Relaxed structures from a DFT study of a vacancy of Ge next to interstitial F in SiGe (F-43m); an ordered alloy

They can include metastable forms, forms that only their symmetry keeps from distorting, and reference structures, such as a clean host or a free molecule. Many lattices were held, and may come from another functional. Learned potentials proposed many of the starting structures, and made any amorphous part.

A supercell with the defect (1 F, 107 Ge and 108 Si atoms, charge -2, net moment 1 μB), relaxed in HSE06:
216
Lattice="-0.0001 0 -16.6403 16.6402 0 0.0001 0 -16.6402 0" pbc="T T T"
Ge 13.799 -13.799 -16.614
Ge 11.07 -11.07 -16.635
Si 16.41 -16.413 -16.44
Si 6.908 -15.276 -15.275
Si 4.145 -12.509 -15.274
Si 9.688 -12.476 -15.258
Si 1.388 -9.7 -15.259
Si 6.924 -9.708 -15.261
Si 12.476 -9.688 -15.257
Si 4.157 -6.916 -15.257
Si 9.709 -6.923 -15.26
Si 15.276 -6.908 -15.274
Si 6.916 -4.157 -15.257
Si 1.483 -4.096 -15.328
Si 12.509 -4.144 -15.273
Si 4.095 -1.483 -15.33
Si 9.7 -1.388 -15.259
Si 1.352 -15.216 -15.2
Si 12.454 -15.239 -15.24
Si 15.239 -12.455 -15.241
Si 15.213 -1.351 -15.196
Ge 5.538 -13.883 -13.879
Ge 11.067 -13.854 -13.856
Ge 2.771 -11.105 -13.885
Ge 8.305 -11.091 -13.867
Ge 13.855 -11.068 -13.856
Ge 0.003 -8.303 -13.875
Ge 5.536 -8.315 -13.879
Ge 11.091 -8.305 -13.867
Ge 2.752 -5.525 -13.882
Ge 8.315 -5.536 -13.879
Ge 13.883 -5.538 -13.879
Ge 0.038 -2.777 -13.906
Ge 5.524 -2.752 -13.882
Ge 11.104 -2.77 -13.884
Ge 2.777 -0.038 -13.906
Ge 8.302 -0.003 -13.875
Ge 13.826 -16.616 -13.823
Ge 16.616 -13.828 -13.825
Si 4.145 -15.274 -12.504
Si 9.687 -15.255 -12.479
Si 15.24 -15.24 -12.454
Si 1.384 -12.46 -12.463
Si 6.921 -12.487 -12.487
Si 12.472 -12.471 -12.477
Si 4.157 -9.714 -12.493
Si 9.703 -9.703 -12.483
Si 15.255 -9.687 -12.479
Si 1.397 -6.929 -12.486
Si 6.932 -6.932 -12.49
Si 12.487 -6.921 -12.486
Si 4.161 -4.161 -12.494
Si 9.714 -4.157 -12.493
Si 15.274 -4.145 -12.503
Si 1.384 -1.384 -12.489
Si 6.929 -1.397 -12.487
Si 12.458 -1.384 -12.461
Ge 11.074 -16.634 -11.084
Ge 2.772 -13.88 -11.105
Ge 8.304 -13.867 -11.09
Ge 13.852 -13.852 -11.074
Ge 5.54 -11.098 -11.098
Ge 11.087 -11.086 -11.089
Ge 16.635 -11.075 -11.085
Ge 2.771 -8.329 -11.104
Ge 8.317 -8.317 -11.096
Ge 13.868 -8.304 -11.09
Ge 0.005 -5.542 -11.105
Ge 5.546 -5.546 -11.105
Ge 11.098 -5.539 -11.097
Ge 2.774 -2.774 -11.103
Ge 8.329 -2.771 -11.104
Ge 13.879 -2.772 -11.104
Ge 0.002 -0.002 -11.092
Ge 5.542 -0.005 -11.105
Si 1.387 -15.255 -9.704
Si 6.922 -15.259 -9.704
Si 12.47 -15.252 -9.698
Si 4.156 -12.489 -9.71
Si 9.702 -12.482 -9.705
Si 15.252 -12.469 -9.698
Si 1.39 -9.706 -9.704
Si 6.931 -9.71 -9.71
Si 12.482 -9.701 -9.705
Si 4.164 -6.943 -9.72
Si 9.71 -6.931 -9.71
Si 15.259 -6.922 -9.704
Si 1.389 -4.159 -9.71
Si 6.943 -4.164 -9.72
Si 12.489 -4.155 -9.709
Si 4.16 -1.389 -9.71
Si 9.705 -1.389 -9.703
Si 15.255 -1.387 -9.704
Ge -0.001 -13.865 -8.319
Ge 5.533 -13.877 -8.311
Ge 11.085 -13.866 -8.307
Ge 2.77 -11.101 -8.32
Ge 8.316 -11.095 -8.317
Ge 13.866 -11.085 -8.307
Ge 0.003 -8.322 -8.322
Ge 5.546 -8.326 -8.32
Ge 11.096 -8.315 -8.317
Ge 2.779 -5.558 -8.335
Ge 8.326 -5.546 -8.32
Ge 13.878 -5.533 -8.312
Ge 0.008 -2.772 -8.315
Ge 5.558 -2.779 -8.335
Ge 11.102 -2.77 -8.32
Ge 2.773 -0.007 -8.315
Ge 8.322 -0.003 -8.322
Ge 13.865 0.002 -8.318
Si 4.172 -4.171 -6.953
Si 4.152 -15.261 -6.917
Si 9.701 -15.257 -6.923
Si 15.261 -15.26 -6.933
Si 1.389 -12.487 -6.928
Si 6.927 -12.487 -6.931
Si 12.482 -12.482 -6.926
Si 4.16 -9.717 -6.932
Si 9.708 -9.708 -6.933
Si 15.258 -9.701 -6.923
Si 1.392 -6.941 -6.943
Si 6.937 -6.937 -6.935
Si 12.488 -6.927 -6.931
Si 9.717 -4.159 -6.932
Si 15.262 -4.151 -6.917
Si 1.393 -1.392 -6.92
Si 6.941 -1.391 -6.943
Si 12.487 -1.389 -6.927
Ge 5.553 -5.552 -5.551
Ge 0.025 -5.548 -5.552
Ge 2.799 -2.797 -5.561
Ge 5.548 -0.025 -5.552
Ge 0 -16.638 -5.536
Ge 2.749 -13.886 -5.527
Ge 8.305 -13.875 -5.536
Ge 13.874 -13.873 -5.544
Ge 0.002 -11.1 -5.54
Ge 5.539 -11.11 -5.538
Ge 11.094 -11.093 -5.542
Ge 2.778 -8.324 -5.548
Ge 8.323 -8.323 -5.544
Ge 13.876 -8.305 -5.536
Ge 11.11 -5.539 -5.538
Ge 8.323 -2.778 -5.548
Ge 13.888 -2.749 -5.526
Ge 11.1 -0.001 -5.54
Si 6.913 -15.266 -4.154
Si 4.151 -12.503 -4.153
Si 9.704 -12.486 -4.159
Si 1.388 -9.707 -4.157
Si 6.932 -9.716 -4.16
Si 12.487 -9.704 -4.159
Si 4.163 -6.934 -4.158
Si 9.716 -6.932 -4.16
Si 15.266 -6.913 -4.153
Si 1.401 -4.161 -4.167
Si 6.934 -4.162 -4.158
Si 12.504 -4.15 -4.152
Si 4.159 -1.395 -4.166
Si 9.707 -1.387 -4.157
Si 1.424 -15.32 -4.122
Si 12.498 -15.264 -4.148
Si 15.265 -12.497 -4.148
Si 15.321 -1.42 -4.123
Ge 0.013 -13.899 -2.766
Ge 11.094 -13.873 -2.774
Ge 2.77 -11.103 -2.77
Ge 8.31 -11.11 -2.77
Ge 13.873 -11.094 -2.774
Ge 0.012 -8.306 -2.768
Ge 5.552 -8.325 -2.776
Ge 11.11 -8.309 -2.77
Ge 8.324 -5.551 -2.776
Ge 2.803 -5.53 -2.773
Ge 5.528 -2.801 -2.774
Ge 11.103 -2.769 -2.769
Ge 8.306 -0.012 -2.769
Ge 13.899 -0.012 -2.766
Ge 5.49 -13.925 -2.749
Ge 13.924 -5.491 -2.75
Ge 0.247 -2.631 -2.735
Ge 2.623 -0.253 -2.729
Si 4.059 -15.383 -1.436
Si 9.699 -15.256 -1.389
Si 1.38 -12.492 -1.384
Si 6.906 -12.507 -1.395
Si 12.444 -12.443 -1.39
Si 4.156 -9.707 -1.388
Si 9.698 -9.698 -1.391
Si 15.257 -9.699 -1.389
Si 1.395 -6.908 -1.393
Si 6.94 -6.939 -1.386
Si 12.507 -6.906 -1.395
Si 9.707 -4.156 -1.387
Si 15.381 -4.061 -1.432
Si 6.907 -1.395 -1.393
Si 12.492 -1.379 -1.384
Si 15.174 -15.173 -1.345
Si 4.142 -4.141 -1.334
F 0.647 -0.664 -0.832
Ge 2.622 -2.623 -0.248
Ge 2.759 -13.913 -0.023
Ge 8.301 -13.875 -0.002
Ge -0.001 -11.091 -0.001
Ge 5.535 -11.108 -0.006
Ge 2.773 -8.304 -0.007
Ge 8.32 -8.32 -0.003
Ge 13.876 -8.301 -0.001
Ge 5.551 -5.55 -0.024
Ge 0.032 -5.499 0.001
Ge 11.108 -5.534 -0.005
Ge 8.304 -2.772 -0.007
Ge 13.911 -2.757 -0.021
Ge 5.498 -0.031 0
Ge 11.091 0.002 -0.001
